Relaxed structures from a DFT study of Y on Al's site in GaAl7N8 (Cm)

They can include metastable forms and reference structures, such as a clean host or a free molecule. Learned potentials proposed many of the starting structures, and made any amorphous part.

A periodic cell (Al27Ga4N32Y), relaxed in r2SCAN:
64
Lattice="-5.0094 -6.2314 -5.3961 5.0094 -6.2314 5.3961 -5.0098 -6.2314 5.3975" pbc="T T T"
Al -5.078 -7.805 -2.708
Al -2.479 -9.407 -1.818
N -4.378 -9.328 -1.843
N -4.666 -6.23 -1.796
Y -2.448 -6.231 -1.802
N -6.914 -12.462 0.028
Al -5.006 -12.46 0.002
N -6.956 -9.3 -0.034
Ga -5.011 -9.333 -0.01
N -1.903 -9.332 -0.001
N -1.901 -3.128 -0.002
Ga 0.042 -6.229 0.061
N -1.868 -6.229 0.283
N -4.376 -10.928 0.885
Al -2.501 -10.901 0.879
N 0.614 -10.873 0.927
Al -7.503 -10.85 0.855
N -4.397 -7.752 0.929
N 0.628 -7.84 0.942
N 0.627 -4.62 0.945
N 0.612 -1.589 0.927
Al -2.497 -7.81 0.985
Al -2.499 -4.648 0.984
N -6.808 -14.255 2.561
N -6.807 -10.671 2.561
Al -4.959 -14.076 2.662
N -1.959 -14.034 2.676
N -1.958 -10.888 2.677
Al -0.067 -10.886 2.687
Al -4.958 -10.846 2.662
Al -5.007 -7.775 2.712
Al 0.003 -7.797 2.714
Al 0.003 -4.664 2.716
N -1.888 -7.812 2.761
N -1.888 -4.648 2.758
N -4.405 -15.6 3.612
Al -2.522 -15.569 3.599
N -4.458 -12.461 3.553
Al -2.503 -12.461 3.591
Al -2.52 -9.355 3.601
N 0.632 -9.362 3.554
N -4.403 -9.322 3.61
Al 2.532 -9.286 3.578
N -4.366 -6.231 3.566
Al -2.476 -6.229 3.613
N 0.587 -6.231 3.597
Al 2.49 -6.229 3.6
Al -5.004 -15.574 5.403
N -1.961 -12.462 5.415
Al -0.065 -12.463 5.425
Al -5.002 -9.351 5.401
N -1.944 -9.391 5.365
Ga 0.001 -9.359 5.387
Ga -5.001 -6.23 5.396
N 3.067 -6.231 5.391
Al -2.502 -14.018 6.32
Al -2.503 -10.905 6.319
N 0.61 -10.942 6.326
Al -2.495 -7.842 6.252
N 0.632 -7.761 6.281
Al 2.506 -7.792 6.274
N -1.89 -13.97 8.105
N -1.89 -10.952 8.104
Al 0.004 -10.918 8.11

A periodic cell (Al27Ga4N32Y, charge +2), relaxed in r2SCAN:
64
Lattice="-5.0094 -6.2314 -5.3961 5.0094 -6.2314 5.3961 -5.0098 -6.2314 5.3975" pbc="T T T"
Al -5.056 -7.801 -2.712
Al -2.477 -9.406 -1.824
N -4.381 -9.334 -1.847
N -4.622 -6.232 -1.8
Y -2.393 -6.233 -1.754
N -6.912 -12.463 0.024
N -6.957 -9.304 -0.032
Ga -5.003 -9.336 -0.02
N -1.902 -9.331 -0.011
N -1.902 -3.133 -0.011
N -1.843 -6.232 0.352
Al -7.499 -10.861 0.849
N -4.377 -10.93 0.874
Al -2.488 -10.9 0.873
N 0.609 -10.876 0.915
N -4.397 -7.752 0.919
N 0.625 -7.847 0.934
N 0.625 -4.617 0.934
N 0.609 -1.589 0.915
Al -2.496 -7.844 0.997
Al -2.496 -4.621 0.997
N -6.816 -14.235 2.558
N -6.816 -10.693 2.559
Al -4.948 -14.077 2.652
N -1.952 -14.03 2.669
Al -4.948 -10.851 2.651
N -1.952 -10.897 2.669
Al -0.046 -10.895 2.684
Al -4.998 -7.782 2.703
Al 0.013 -7.796 2.709
Al 0.013 -4.668 2.709
N -1.886 -7.817 2.769
N -1.886 -4.647 2.769
N 0.628 -9.362 3.549
N -4.407 -15.597 3.598
Al -2.513 -15.56 3.597
N -4.47 -12.463 3.55
Al -2.492 -12.464 3.581
Al -2.514 -9.367 3.596
N -4.407 -9.33 3.598
Al 2.533 -9.289 3.572
N -4.376 -6.232 3.563
Al -2.466 -6.232 3.61
N 0.591 -6.232 3.586
Al 2.5 -6.232 3.585
Al -4.998 -15.582 5.388
N -1.957 -12.464 5.4
Al -0.056 -12.464 5.41
N -1.948 -9.392 5.364
Ga 0.006 -9.36 5.377
Al -4.998 -9.345 5.387
Ga -4.995 -6.232 5.393
Al 0.017 -6.232 5.383
N 3.06 -6.232 5.381
Ga -4.929 -12.464 5.456
Al -2.49 -7.835 6.244
Al -2.488 -14.016 6.306
Al -2.488 -10.911 6.306
N 0.612 -10.944 6.315
N 0.633 -7.766 6.27
Al 2.521 -7.795 6.269
N -1.892 -13.979 8.092
N -1.892 -10.948 8.092
Al 0.011 -10.914 8.099

A periodic cell (Al27Ga4N32Y, charge -2), relaxed in r2SCAN:
64
Lattice="-5.0094 -6.2314 -5.3961 5.0094 -6.2314 5.3961 -5.0098 -6.2314 5.3975" pbc="T T T"
Al -5.015 -7.807 -2.728
N -4.367 -9.358 -1.889
Al -2.474 -9.405 -1.835
N -4.579 -6.244 -1.806
Y -2.29 -6.274 -1.729
Ga -4.997 -9.328 -0.057
N -6.915 -12.458 0.025
Al -5.002 -12.467 0.036
N -1.939 -12.463 0.007
Ga -10.003 -12.445 0.001
N -6.931 -9.295 -0.025
N -1.942 -9.341 0.003
Al -5.001 -6.22 0.023
N -1.903 -3.118 0.018
N -2.062 -6.177 0.428
N -4.368 -10.896 0.832
Al -2.49 -10.901 0.89
Al -7.509 -10.839 0.859
N 0.616 -10.836 0.892
N -4.421 -7.773 0.941
N 0.592 -4.733 0.875
N 0.607 -1.607 0.886
Al -2.522 -7.813 1.009
Al -2.549 -4.595 1.04
N 0.724 -7.897 1.084
N -6.839 -14.29 2.494
Al -4.921 -10.804 2.606
N -6.79 -10.66 2.562
N -1.888 -14.038 2.677
N -1.851 -10.851 2.656
Al 0.02 -10.879 2.681
Al -4.994 -7.767 2.725
Al 0.012 -4.708 2.661
Al -4.987 -14.009 2.838
N -1.873 -7.818 2.785
Al 0.023 -7.813 2.764
N -1.866 -4.627 2.79
N -4.23 -12.325 3.321
N -4.353 -15.634 3.591
Al -2.492 -15.551 3.611
Al -2.41 -12.43 3.554
Al -2.498 -9.371 3.592
N 0.656 -9.37 3.613
N -4.382 -9.307 3.598
Al 2.543 -9.288 3.598
N -4.356 -6.221 3.562
Al -2.463 -6.215 3.603
N 0.59 -6.239 3.63
Al 2.487 -6.235 3.619
Ga -5.101 -12.772 5.274
Al -5.029 -15.437 5.353
N -1.896 -12.476 5.4
Al -4.999 -9.411 5.392
N -1.969 -9.413 5.355
Ga -0.026 -9.336 5.433
Al -2.51 -7.85 6.224
Al -2.456 -14.012 6.342
Al -2.537 -10.954 6.29
N 0.616 -7.762 6.337
Al 2.494 -7.783 6.306
N 0.568 -10.907 6.353
N -1.858 -13.967 8.141
N -1.908 -10.971 8.1
Al -0.012 -10.906 8.116

A periodic cell (Al27Ga4N32Y, charge -1, atomic moments summing to 0.5 μB), relaxed in r2SCAN:
64
Lattice="-5.0094 -6.2314 -5.3961 5.0094 -6.2314 5.3961 -5.0098 -6.2314 5.3975" pbc="T T T"
Al -5.033 -7.803 -2.716
N -4.366 -9.346 -1.864
Al -2.469 -9.413 -1.833
Y -2.307 -6.291 -1.753
N -4.587 -6.24 -1.802
N -6.913 -12.46 0.023
Al -5.002 -12.468 0.021
Ga -10.005 -12.447 -0.002
N -6.934 -9.299 -0.023
Ga -4.994 -9.331 -0.03
N -1.927 -9.339 0
Ga -0.016 -6.351 -0.015
N -1.899 -3.117 0.01
N -1.929 -6.187 0.386
N -4.368 -10.919 0.867
Al -2.491 -10.903 0.882
Al -7.507 -10.846 0.859
N 0.612 -10.84 0.902
N -4.395 -7.758 0.933
N 0.618 -4.677 0.909
N 0.605 -1.595 0.899
N 0.678 -7.854 1.003
Al -2.495 -7.808 0.996
Al -2.516 -4.611 1.02
N -6.83 -14.305 2.484
Al -4.941 -10.822 2.637
N -6.798 -10.675 2.564
N -1.917 -14.029 2.682
N -1.898 -10.881 2.664
Al -0.009 -10.889 2.685
Al -4.994 -7.771 2.715
Al 0.019 -7.804 2.736
Al 0.015 -4.685 2.69
Al -4.989 -14.059 2.755
N -1.874 -7.817 2.772
N -1.869 -4.632 2.781
N -4.362 -12.386 3.48
N -4.367 -15.626 3.596
Al -2.498 -15.556 3.61
Al -2.461 -12.445 3.579
Al -2.502 -9.368 3.588
N 0.649 -9.364 3.581
N -4.386 -9.314 3.603
Al 2.542 -9.295 3.589
N -4.355 -6.228 3.563
Al -2.463 -6.221 3.606
N 0.593 -6.236 3.616
Al 2.493 -6.239 3.608
N -1.95 -9.41 5.347
Al -5.022 -15.494 5.366
N -1.917 -12.47 5.405
Al -0.017 -12.457 5.413
Al -4.998 -9.38 5.395
Ga -0.006 -9.345 5.411
N 3.071 -6.232 5.395
Al -2.51 -7.852 6.215
Al -2.472 -14.013 6.329
Al -2.51 -10.93 6.303
N 0.6 -10.925 6.336
N 0.628 -7.76 6.326
Al 2.506 -7.785 6.294
N -1.87 -13.975 8.12
N -1.892 -10.972 8.099
Al 0.002 -10.917 8.109

A periodic cell (Al27Ga4N32Y, charge +1, atomic moments summing to 0.8 μB), relaxed in r2SCAN:
64
Lattice="-5.0094 -6.2314 -5.3961 5.0094 -6.2314 5.3961 -5.0098 -6.2314 5.3975" pbc="T T T"
Al -5.061 -7.802 -2.713
Al -2.479 -9.408 -1.827
N -4.375 -9.331 -1.849
N -4.62 -6.232 -1.799
Y -2.401 -6.233 -1.749
N -6.909 -12.463 0.025
N -6.953 -9.305 -0.035
Ga -5.007 -9.337 -0.021
N -1.899 -9.328 -0.014
N -1.899 -3.136 -0.014
N -1.835 -6.232 0.372
Al -7.506 -10.859 0.848
N -4.373 -10.929 0.874
Al -2.493 -10.903 0.87
N 0.613 -10.876 0.917
N -4.396 -7.75 0.918
N 0.623 -7.845 0.934
N 0.623 -4.619 0.934
N 0.613 -1.589 0.917
Al -2.506 -7.851 1.004
Al -2.505 -4.613 1.003
N -6.813 -14.233 2.558
Al -4.951 -14.08 2.648
Al -4.951 -10.847 2.648
N -6.813 -10.694 2.559
N -1.949 -14.033 2.668
N -1.949 -10.894 2.668
Al -0.051 -10.894 2.683
Al -5.001 -7.778 2.705
Al 0.014 -7.799 2.714
Al 0.014 -4.666 2.714
N -1.88 -7.812 2.765
N -1.88 -4.652 2.765
N -4.464 -12.464 3.548
N 0.634 -9.365 3.547
N -4.403 -15.599 3.598
Al -2.516 -15.562 3.596
Al -2.496 -12.464 3.576
Al -2.516 -9.365 3.596
N -4.402 -9.328 3.598
Al 2.531 -9.288 3.569
N -4.368 -6.232 3.56
Al -2.472 -6.232 3.616
N 0.595 -6.232 3.587
Al 2.499 -6.232 3.588
Al -4.998 -15.585 5.388
Ga -4.92 -12.464 5.45
N -1.961 -12.464 5.399
Al -0.065 -12.464 5.411
N -1.944 -9.39 5.361
Ga 0.002 -9.359 5.375
Al -4.998 -9.342 5.388
Ga -4.999 -6.232 5.391
Al 0.014 -6.232 5.388
N 3.068 -6.232 5.379
Al -2.496 -7.836 6.244
Al -2.494 -14.02 6.305
Al -2.494 -10.907 6.305
N 0.613 -10.945 6.314
N 0.636 -7.767 6.27
Al 2.516 -7.792 6.266
N -1.889 -13.978 8.089
N -1.889 -10.949 8.089
Al 0.008 -10.918 8.102

A periodic cell (Al27Ga4N32Y), relaxed in r2SCAN:
64
Lattice="-5.0094 -6.2314 -5.3961 5.0094 -6.2314 5.3961 -5.0098 -6.2314 5.3975" pbc="T T T"
Al -4.999 -7.775 -2.705
N -4.372 -9.341 -1.872
Al -2.492 -9.345 -1.827
N -4.418 -6.221 -1.793
Al -2.506 -6.246 -1.724
Al -2.48 -3.097 -1.721
N -6.887 -9.113 -0.141
Ga -4.975 -9.297 -0.038
N -1.962 -9.334 -0.024
Al -0.063 -9.325 -0.014
Ga -0.006 -6.234 0.01
Al 0.008 -3.108 0.014
N -1.95 -6.249 0.059
N -1.891 -3.094 0.061
Y -7.448 -10.918 0.909
N -4.477 -10.94 0.921
Al -2.523 -10.899 0.898
N 0.366 -10.867 0.922
Al -2.514 -7.804 0.911
N 0.619 -7.831 0.914
N -4.391 -7.741 0.933
Al -2.491 -4.668 0.923
N 0.608 -4.641 0.923
N 0.626 -1.574 0.915
N -6.909 -13.999 2.696
Al -5.007 -14.012 2.701
N -1.881 -13.98 2.668
N -1.959 -10.902 2.711
Al -0.069 -10.899 2.726
Al -5.008 -7.792 2.703
N -1.884 -7.839 2.664
Al 0.009 -7.807 2.689
N -1.902 -4.669 2.725
Al -0.001 -4.671 2.7
Al -4.957 -10.908 2.775
N -6.811 -10.908 2.99
Al -2.511 -15.522 3.537
Al -2.479 -6.29 3.539
N -4.423 -15.574 3.597
N -4.364 -12.488 3.583
Al -2.484 -12.466 3.611
N 0.628 -9.355 3.565
N -4.398 -9.322 3.619
Al -2.511 -9.345 3.605
N -4.384 -6.233 3.559
N 0.611 -6.237 3.556
Al 2.496 -6.23 3.567
N -1.801 -6.477 5.251
N -1.89 -12.418 5.404
Al 0.008 -12.449 5.41
N -1.946 -9.395 5.397
Ga -0.002 -9.358 5.406
Al 0.054 -6.294 5.357
N 2.998 -6.235 5.371
Ga 4.946 -6.25 5.377
Al -2.498 -13.953 6.287
Al -2.509 -10.91 6.307
N 0.63 -10.934 6.328
Al -2.488 -7.851 6.282
N 0.63 -7.782 6.331
Al 2.505 -7.778 6.308
N -1.899 -14.029 8.094
N -1.888 -10.907 8.093
Al 0.011 -10.906 8.099

A periodic cell (Al27Ga4N32Y, charge +2), relaxed in r2SCAN:
64
Lattice="-5.0094 -6.2314 -5.3961 5.0094 -6.2314 5.3961 -5.0098 -6.2314 5.3975" pbc="T T T"
N -3.01 -4.675 -2.789
Al -5.054 -7.856 -2.722
N -4.302 -9.355 -1.887
Al -2.414 -9.346 -1.836
Al -2.785 -6.317 -1.801
N -4.675 -6.347 -1.7
N -6.856 -9.05 -0.198
Ga -4.901 -9.181 -0.111
N -1.994 -6.21 -0.1
N -1.937 -3.141 -0.093
N -1.83 -9.352 -0.009
Ga -0.035 -6.211 -0.038
Ga -9.936 -12.5 0.063
Al -2.449 -10.9 0.798
Y -6.837 -10.897 0.875
N -4.435 -10.94 0.863
Al -2.478 -7.772 0.863
N 0.614 -7.775 0.934
Al -2.505 -4.673 0.875
N 0.567 -4.644 0.903
N 0.614 -1.626 0.924
N -4.355 -7.736 0.97
N 0.767 -10.87 1.256
N -1.901 -14.056 2.612
N -1.907 -7.759 2.612
N -6.915 -13.956 2.686
Al -5 -13.996 2.728
Al -4.16 -10.911 2.729
N -2.08 -10.901 2.697
Al -5.005 -7.815 2.731
Al -0.046 -7.722 2.681
N -1.883 -4.671 2.684
Al 0.024 -4.675 2.689
Al -0.102 -10.899 2.919
Al -2.521 -15.56 3.506
Al -2.491 -6.251 3.521
N 0.68 -6.221 3.547
N -4.415 -15.586 3.641
N -4.311 -12.5 3.585
N -4.347 -9.327 3.607
Al 2.243 -9.263 3.607
Al -2.408 -9.226 3.647
N -4.383 -6.228 3.608
Al 2.568 -6.231 3.553
Al -2.384 -12.585 3.655
N 0.36 -9.23 3.67
N -1.766 -6.525 5.205
Al 0.125 -6.393 5.295
Al -5.028 -9.37 5.358
N -1.98 -9.396 5.443
N 3.12 -6.225 5.378
Al -4.915 -15.532 5.459
Al -0.052 -12.463 5.507
N -1.924 -12.412 5.455
Ga -0.062 -9.349 5.524
Al -2.516 -13.949 6.297
Al -2.556 -10.907 6.326
Al -2.508 -7.846 6.288
Al 2.538 -7.813 6.259
N 0.624 -10.939 6.356
N 0.668 -7.784 6.366
N -1.907 -14.08 8.086
N -1.865 -10.907 8.087
Al 0.018 -10.908 8.129

A periodic cell (Al27Ga4N32Y, charge -2), relaxed in r2SCAN:
64
Lattice="-5.0094 -6.2314 -5.3961 5.0094 -6.2314 5.3961 -5.0098 -6.2314 5.3975" pbc="T T T"
Al -5.029 -7.808 -2.649
Al -2.55 -9.351 -1.776
N -4.431 -9.347 -1.753
N -4.445 -6.227 -1.794
Al -2.541 -6.27 -1.706
Al -2.487 -3.104 -1.738
N -7.077 -9.008 -0.261
N -1.925 -9.346 -0.008
Al 0.003 -3.105 0.035
N -1.941 -6.249 0.062
N -1.9 -3.094 0.056
Ga -5.13 -9.315 0.337
N -4.282 -11.188 0.916
Al -2.455 -10.947 0.89
N 0.422 -10.859 0.91
Y -7.322 -10.823 0.91
Al -2.493 -7.805 0.91
N 0.571 -7.794 0.904
N -4.322 -7.613 0.911
Al -2.504 -4.679 0.908
N 0.587 -4.627 0.966
N 0.623 -1.586 0.959
N -1.907 -13.956 2.625
Al -5.019 -10.782 2.638
Al -5.059 -7.915 2.612
N -6.94 -14.014 2.712
Al -5.036 -13.986 2.691
N -1.912 -10.894 2.718
Al -0.032 -10.903 2.705
N -1.881 -7.844 2.675
Al 0.003 -7.803 2.679
N -1.933 -4.672 2.713
Al -0.025 -4.649 2.76
N -6.875 -10.951 3.048
N -4.482 -15.576 3.541
Al -2.579 -15.502 3.462
N -4.407 -6.277 3.523
Al -2.511 -6.3 3.534
N -4.398 -12.439 3.556
Al -2.518 -12.447 3.592
Al -2.502 -9.352 3.616
N 0.619 -9.35 3.562
N 0.599 -6.248 3.552
Al 2.488 -6.226 3.571
N -4.364 -9.324 3.684
N -1.811 -6.476 5.251
Al 0.063 -6.349 5.345
N 3.082 -6.261 5.336
Al -5.03 -15.553 5.363
Ga -5.028 -12.425 5.377
N -1.919 -12.382 5.402
Al -0.015 -12.429 5.394
N -1.952 -9.386 5.413
Ga -0.016 -9.373 5.4
Ga -5.008 -6.26 5.366
Al -2.552 -13.926 6.267
Al -2.537 -10.891 6.323
N 0.617 -10.928 6.318
Al -2.503 -7.839 6.299
N 0.623 -7.83 6.321
Al 2.501 -7.76 6.276
N -1.963 -14.007 8.087
N -1.92 -10.9 8.1
Al -0.019 -10.93 8.087

A periodic cell (Al27Ga4N32Y, charge -1, atomic moments summing to 0.5 μB), relaxed in r2SCAN:
64
Lattice="-5.0094 -6.2314 -5.3961 5.0094 -6.2314 5.3961 -5.0098 -6.2314 5.3975" pbc="T T T"
Al -5.014 -7.778 -2.703
N -4.376 -9.351 -1.872
Al -2.549 -6.251 -1.874
Al -2.489 -9.37 -1.814
N -4.482 -6.234 -1.76
Al -2.485 -3.094 -1.726
N -6.895 -9.102 -0.145
Ga -4.993 -9.298 -0.035
N -1.967 -9.345 -0.018
Al -0.062 -9.327 -0.018
N -1.988 -6.252 -0.011
Ga -0.044 -6.237 -0.017
Al -0.012 -3.123 0.002
N -1.91 -3.092 0.053
Y -7.429 -10.972 0.936
N -4.465 -10.943 0.92
Al -2.509 -10.897 0.912
N 0.348 -10.849 0.92
Al -2.523 -7.799 0.878
N 0.605 -7.823 0.904
N -4.399 -7.743 0.94
Al -2.506 -4.678 0.885
N 0.594 -4.652 0.909
N 0.569 -1.61 0.911
N -1.888 -7.832 2.635
N -6.852 -14.085 2.742
Al -4.987 -14.034 2.708
N -1.893 -13.985 2.671
N -1.965 -10.891 2.733
Al -0.067 -10.914 2.722
Al -5.008 -7.795 2.709
Al 0.002 -7.806 2.679
N -1.903 -4.672 2.689
Al -0.004 -4.677 2.686
Al -4.936 -10.9 2.779
N -6.763 -10.865 3.01
Al -2.503 -15.536 3.542
Al -2.47 -6.285 3.523
N 0.628 -6.238 3.54
N -4.402 -15.592 3.603
N -4.352 -12.492 3.575
Al -2.475 -12.467 3.625
N 0.617 -9.355 3.566
N -4.383 -9.313 3.62
Al -2.502 -9.319 3.626
N -4.379 -6.235 3.565
Al 2.505 -6.234 3.565
N -1.753 -6.477 5.194
Al 0.073 -6.296 5.341
Al -0.014 -12.451 5.427
N -1.91 -12.404 5.426
N -1.974 -9.342 5.431
Ga -0.033 -9.342 5.416
N 2.998 -6.233 5.373
Ga 4.962 -6.246 5.403
Al -2.51 -13.956 6.283
Al -2.521 -10.884 6.312
N 0.615 -10.929 6.328
N 0.642 -7.778 6.331
Al 2.512 -7.78 6.309
Al -2.528 -7.731 6.354
N -1.9 -14.027 8.094
N -1.886 -10.921 8.096
Al 0.012 -10.907 8.103

A periodic cell (Al27Ga4N32Y, charge +1, atomic moments summing to 0.8 μB), relaxed in r2SCAN:
64
Lattice="-5.0094 -6.2314 -5.3961 5.0094 -6.2314 5.3961 -5.0098 -6.2314 5.3975" pbc="T T T"
Al -4.989 -7.769 -2.714
N -4.375 -9.345 -1.877
Al -2.482 -9.357 -1.825
N -4.412 -6.223 -1.796
Al -2.505 -6.255 -1.734
Al -2.486 -3.108 -1.728
N -6.843 -9.013 -0.195
Ga -4.913 -9.295 -0.042
N -1.962 -9.341 -0.022
Al -0.066 -9.337 -0.013
Al -4.991 -6.212 0.005
Ga -0.007 -6.237 0.003
N -1.89 -3.107 0.048
Al 0.009 -3.117 0.009
N -1.954 -6.258 0.052
Y -7.391 -10.857 0.87
N -4.478 -10.937 0.916
Al -2.504 -10.909 0.899
N 0.422 -10.867 0.915
Al -2.502 -7.81 0.918
N 0.618 -7.838 0.91
N -4.391 -7.739 0.938
Al -2.489 -4.675 0.918
N 0.61 -4.651 0.917
N 0.624 -1.582 0.91
N -6.91 -14.01 2.697
Al -5.004 -14.019 2.701
N -1.872 -13.97 2.656
N -1.947 -10.898 2.706
Al -0.053 -10.903 2.714
Al -5.007 -7.794 2.716
N -1.882 -7.831 2.677
Al 0.01 -7.813 2.693
N -1.898 -4.669 2.727
Al 0.004 -4.685 2.691
Al -4.946 -10.912 2.779
N -6.812 -10.925 2.951
Al -2.519 -15.518 3.481
Al -2.486 -6.284 3.545
N -4.417 -15.58 3.602
N -4.361 -12.493 3.58
Al -2.479 -12.458 3.599
N 0.63 -9.361 3.563
N -4.396 -9.33 3.614
Al -2.509 -9.346 3.602
N -4.382 -6.237 3.561
N 0.612 -6.244 3.558
Al 2.498 -6.235 3.571
N -1.807 -6.464 5.278
N -1.881 -12.411 5.392
N -1.941 -9.391 5.392
Ga 0.002 -9.363 5.402
Al 0.063 -6.307 5.354
N 3.014 -6.237 5.369
Ga 4.964 -6.247 5.383
Al -2.514 -13.905 6.31
Al -2.509 -10.901 6.309
N 0.632 -10.935 6.328
Al -2.495 -7.856 6.289
N 0.636 -7.788 6.331
Al 2.511 -7.785 6.293
N -1.9 -14.04 8.09
N -1.889 -10.915 8.093
Al 0.011 -10.913 8.099

A periodic cell (Al27Ga4N32Y), relaxed in r2SCAN:
64
Lattice="-5.0094 -6.2314 -5.3961 5.0094 -6.2314 5.3961 -5.0098 -6.2314 5.3975" pbc="T T T"
Al -4.997 -7.853 -2.676
N -4.37 -9.392 -1.843
Al -2.483 -9.361 -1.814
Al -2.466 -6.292 -1.765
Al -2.432 -3.057 -1.761
N -4.32 -6.47 -1.659
N -1.901 -9.355 -0.005
N -6.943 -9.321 -0.024
Ga -5.007 -9.338 -0.02
N -1.936 -6.239 0.035
Ga -0.004 -6.23 0.026
N -1.881 -3.11 0.042
Al 0.006 -3.114 0.031
Al -4.996 -6.29 0.054
Al -7.457 -10.908 0.835
N -4.46 -10.934 0.911
Al -2.577 -10.9 0.882
Al -2.494 -7.808 0.917
N 0.612 -7.836 0.927
Al -2.504 -4.671 0.905
N 0.627 -4.643 0.927
N 0.613 -1.573 0.929
N -4.378 -7.802 0.958
N -6.892 -14.041 2.688
Al -5.013 -14.01 2.691
N -1.89 -14.01 2.707
N -6.983 -10.909 2.705
Al -5.026 -10.908 2.709
N -2.143 -10.9 2.699
Y 0.07 -10.896 2.702
Al -5.012 -7.793 2.7
N -1.889 -7.808 2.709
Al 0.012 -7.725 2.717
N -1.901 -4.669 2.699
Al -0.003 -4.671 2.695
N -4.408 -15.56 3.537
N -4.372 -6.246 3.51
Al -2.512 -15.572 3.58
N -4.444 -12.473 3.584
Al -2.558 -12.479 3.61
N -4.48 -9.337 3.623
Al -2.585 -9.331 3.605
Al -2.485 -6.236 3.585
N 0.602 -6.184 3.591
Al 2.499 -6.219 3.582
N 0.732 -9.1 3.702
Al -4.997 -15.558 5.319
Ga -5.013 -6.249 5.326
N -1.903 -12.466 5.397
N -1.962 -9.345 5.39
Ga -0.003 -9.298 5.446
N -1.882 -6.257 5.377
Al 0.009 -6.235 5.383
N 3.049 -6.222 5.389
N -4.296 -17.103 6.034
Al -2.501 -14.023 6.301
Al -2.492 -10.909 6.301
N 0.61 -10.938 6.294
Al -2.502 -7.782 6.301
Al 2.513 -7.779 6.311
N 0.628 -7.719 6.345
N -1.881 -13.991 8.084
N -1.878 -10.91 8.088
Al 0.015 -10.908 8.081

A periodic cell (Al27Ga4N32Y, charge +2), relaxed in r2SCAN:
64
Lattice="-5.0094 -6.2314 -5.3961 5.0094 -6.2314 5.3961 -5.0098 -6.2314 5.3975" pbc="T T T"
Al -4.969 -7.958 -2.61
Al -2.374 -3.157 -1.904
N -4.346 -9.48 -1.82
Al -7.5 -9.351 -1.79
Al -2.471 -9.377 -1.794
Al -2.412 -6.29 -1.768
N -4.245 -6.582 -1.605
N -6.976 -12.428 0.024
N -1.944 -12.422 0.03
N -6.91 -9.279 -0.023
Ga -4.998 -9.328 -0.016
N -1.874 -9.345 0.021
Ga -0.052 -6.124 -0.012
N -1.974 -3.095 -0.025
Al -0.057 -3.114 0.023
Al -4.962 -6.328 0.076
N -1.955 -6.214 0.05
N 0.635 -7.629 0.831
N -4.491 -10.955 0.852
Al -2.646 -10.854 0.856
Al -2.489 -7.785 0.923
Al -2.507 -4.663 0.907
N 0.617 -4.585 0.931
Al -7.332 -10.813 0.978
N -4.361 -7.815 0.998
N 0.588 -1.554 0.974
N 0.904 -10.226 1.33
Al 0.008 -7.773 2.561
N -6.892 -14.081 2.682
Al -5.035 -14.052 2.722
N -1.874 -13.99 2.709
Y -0.285 -11.341 2.682
N -6.771 -10.972 2.746
Al -4.866 -10.917 2.706
N -2.409 -10.9 2.712
Al -5.023 -7.801 2.704
N -1.877 -7.8 2.72
N -1.894 -4.665 2.698
Al 0.002 -4.732 2.702
N 0.835 -9.474 2.791
N -4.399 -15.598 3.62
N -4.487 -12.527 3.575
Al -2.617 -9.291 3.604
N 0.584 -6.312 3.597
N -4.361 -6.225 3.555
Al -2.462 -6.221 3.597
Al 2.479 -6.24 3.571
Al -2.668 -12.529 3.655
N -4.491 -9.289 3.664
Ga -5.09 -6.45 5.239
Al -4.982 -15.404 5.411
N -1.862 -12.423 5.361
N -1.958 -9.33 5.377
Al -0.055 -6.246 5.373
Ga -0.094 -9.364 5.642
Al -2.497 -13.974 6.285
N 0.607 -10.958 6.325
Al -2.51 -10.912 6.302
Al -2.516 -7.754 6.324
N 0.606 -7.758 6.309
Al 2.496 -7.787 6.317
N -1.878 -13.985 8.082
N -1.889 -10.93 8.094
Al -0.007 -10.908 8.133

A periodic cell (Al27Ga4N32Y, charge -2), relaxed in r2SCAN:
64
Lattice="-5.0094 -6.2314 -5.3961 5.0094 -6.2314 5.3961 -5.0098 -6.2314 5.3975" pbc="T T T"
Al -5.056 -7.801 -2.622
N -4.388 -9.371 -1.839
Al -2.496 -9.357 -1.813
Al -2.212 -3.045 -1.761
Al -2.475 -6.284 -1.75
N -4.33 -6.433 -1.625
Ga -0.05 -12.428 -0.027
N -1.915 -9.362 0
N -6.947 -9.325 0
Ga -5.008 -9.34 -0.002
N -1.938 -6.26 0.038
Ga -0.024 -6.262 0.016
Al -4.991 -6.235 0.088
N -1.739 -3.122 0.07
N -4.465 -10.956 0.888
Al -7.481 -10.906 0.871
Al -2.585 -10.918 0.888
N -4.363 -7.795 0.946
Al -2.488 -7.812 0.934
N 0.617 -7.839 0.913
Al -2.425 -4.66 0.922
N 0.54 -4.766 1.005
N 0.493 -1.427 1.034
N -6.905 -14.035 2.708
Al -5.02 -14.04 2.656
N -1.94 -14.025 2.736
N -6.935 -10.947 2.703
Al -4.999 -10.928 2.691
N -2.178 -10.923 2.685
Al -4.967 -7.774 2.693
N -1.862 -7.821 2.729
Al 0.069 -7.731 2.725
Al -0.03 -4.681 2.74
Y 0.071 -10.785 2.828
N -1.905 -4.674 2.758
N -4.529 -9.347 3.546
N -4.427 -15.565 3.56
Al -2.536 -15.581 3.608
N -4.45 -12.501 3.573
Al -2.57 -12.477 3.616
N 1.027 -9.013 3.584
Al -2.481 -6.253 3.618
N -4.361 -6.244 3.562
N 0.598 -6.181 3.617
Al 2.496 -6.229 3.582
Al -2.534 -9.366 3.691
Ga -0.041 -9.41 5.243
Al -5.01 -15.556 5.34
N -1.917 -12.454 5.409
N -1.896 -6.26 5.413
Al 0.003 -6.285 5.398
N 3.014 -6.229 5.383
Al -4.745 -9.331 5.474
N -2.741 -9.299 5.507
N -4.323 -17.068 6.085
Al -2.497 -14.016 6.317
Al -2.572 -10.914 6.326
N 0.621 -7.789 6.312
Al 2.523 -7.832 6.29
N 0.723 -10.98 6.37
Al -2.629 -7.724 6.364
N -1.802 -13.927 8.051
N -1.876 -10.904 8.097
Al 0.034 -10.915 8.083
